Relaxed structures: Im-3m Li(110) on P21/m TaSe3(001)

8 cells of Li(110) on 2 of TaSe3(001), with [001] along [010]; the film is strained by +1.2% and +0.5% in the plane and −0.8% along its normal. The learned potential PET-MAD placed the film on the substrate, for up to three pairs of terminations. DFT then relaxed up to 6 Å on each side of the interface, with the rest of the substrate held and the rest of the film rigid, and the same atoms of each slab alone.

The interface (Li40Se48Ta16), relaxed in r2SCAN+rVV10:
104
Lattice="7.032 0 0 0 9.8762 0 0 0 43.2" pbc="T T F"
Se 2.634 9.419 6.657
Se 6.15 9.419 6.657
Se 2.632 6.296 7.346
Se 6.149 6.296 7.346
Se 0.876 3.511 7.597
Se 4.392 3.511 7.597
Ta 0.876 8.168 8.053
Ta 4.392 8.168 8.053
Ta 2.637 4.397 9.332
Ta 6.153 4.397 9.332
Se 2.636 9.16 9.734
Se 6.152 9.16 9.734
Se 0.881 2.489 9.882
Se 4.397 2.489 9.882
Se 0.878 6.246 10.049
Se 4.394 6.246 10.049
Se 2.637 4.483 12.086
Se 6.153 4.483 12.086
Se 2.637 8.241 12.186
Se 6.153 8.241 12.186
Se 0.879 1.606 12.46
Se 4.395 1.606 12.46
Ta 0.879 6.348 12.785
Ta 4.395 6.348 12.785
Ta 2.637 2.583 14.17
Ta 6.153 2.583 14.17
Se 2.637 7.171 14.529
Se 6.153 7.171 14.529
Se 0.879 4.47 14.778
Se 4.395 4.47 14.778
Se 0.879 0.929 15.252
Se 4.395 0.929 15.252
Se 2.637 2.912 16.976
Se 6.153 2.912 16.976
Se 2.637 9.248 17.45
Se 6.153 9.248 17.45
Se 0.879 6.546 17.698
Se 4.395 6.546 17.698
Ta 0.879 1.258 18.058
Ta 4.395 1.258 18.058
Ta 2.637 7.37 19.443
Ta 6.153 7.37 19.443
Se 2.637 2.236 19.768
Se 6.153 2.236 19.768
Se 0.879 5.476 20.042
Se 4.395 5.476 20.042
Se 0.879 9.235 20.142
Se 4.395 9.235 20.142
Se 2.636 1.433 22.155
Se 6.152 1.433 22.155
Se 2.636 7.557 22.196
Se 6.152 7.557 22.196
Se 0.877 4.609 22.531
Se 4.394 4.609 22.531
Ta 0.878 9.433 22.882
Ta 4.394 9.433 22.882
Ta 2.635 5.629 24.169
Ta 6.151 5.629 24.169
Se 2.636 0.402 24.741
Se 6.151 0.401 24.741
Se 0.877 7.463 24.899
Se 4.393 7.463 24.899
Se 0.877 4.14 25.513
Se 4.393 4.14 25.513
Li 0.877 1.682 26.021
Li 4.393 1.681 26.023
Li 2.634 8.48 26.6
Li 6.15 8.479 26.6
Li 0.876 6.191 27.009
Li 4.391 6.191 27.009
Li 2.634 4.055 27.274
Li 6.15 4.056 27.274
Li 2.631 1.333 29.126
Li 6.148 1.333 29.126
Li 0.874 8.69 29.317
Li 4.39 8.69 29.317
Li 2.632 6.308 29.515
Li 6.148 6.308 29.514
Li 0.875 3.803 29.628
Li 4.39 3.802 29.628
Li 0.874 1.348 32.013
Li 4.39 1.348 32.013
Li 2.632 3.817 32.013
Li 6.148 3.817 32.013
Li 0.874 6.286 32.013
Li 4.39 6.286 32.013
Li 2.632 8.755 32.013
Li 6.148 8.755 32.013
Li 2.632 1.333 34.415
Li 6.148 1.333 34.415
Li 0.874 3.802 34.415
Li 4.39 3.802 34.415
Li 2.632 6.271 34.415
Li 6.148 6.271 34.415
Li 0.874 8.74 34.415
Li 4.39 8.74 34.415
Li 0.871 1.349 36.764
Li 4.387 1.349 36.764
Li 2.629 3.818 36.764
Li 6.145 3.818 36.764
Li 0.871 6.287 36.764
Li 4.387 6.287 36.764
Li 2.629 8.756 36.764
Li 6.145 8.756 36.764

The strained slab of Im-3m Li(110) alone (Li40), relaxed in r2SCAN+rVV10:
40
Lattice="7.032 0 0 0 9.8762 0 0 0 23.04" pbc="T T F"
Li 0.873 1.373 6.771
Li 4.388 1.373 6.771
Li 2.631 3.842 6.771
Li 6.146 3.842 6.771
Li 0.873 6.311 6.771
Li 4.388 6.311 6.771
Li 2.631 8.78 6.771
Li 6.146 8.78 6.771
Li 2.634 1.361 9.119
Li 6.149 1.361 9.119
Li 0.875 3.83 9.119
Li 4.391 3.83 9.119
Li 2.634 6.299 9.119
Li 6.149 6.299 9.119
Li 0.875 8.768 9.119
Li 4.391 8.768 9.119
Li 0.876 1.371 11.517
Li 4.392 1.371 11.517
Li 2.634 3.84 11.517
Li 6.15 3.84 11.517
Li 0.876 6.309 11.517
Li 4.392 6.309 11.517
Li 2.634 8.778 11.517
Li 6.15 8.778 11.517
Li 2.634 1.357 13.919
Li 6.15 1.357 13.919
Li 0.876 3.825 13.919
Li 4.392 3.825 13.919
Li 2.634 6.295 13.919
Li 6.15 6.295 13.919
Li 0.876 8.764 13.919
Li 4.392 8.764 13.919
Li 0.873 1.372 16.269
Li 4.389 1.372 16.269
Li 2.631 3.841 16.269
Li 6.147 3.841 16.269
Li 0.873 6.31 16.269
Li 4.389 6.31 16.269
Li 2.631 8.779 16.269
Li 6.147 8.779 16.269
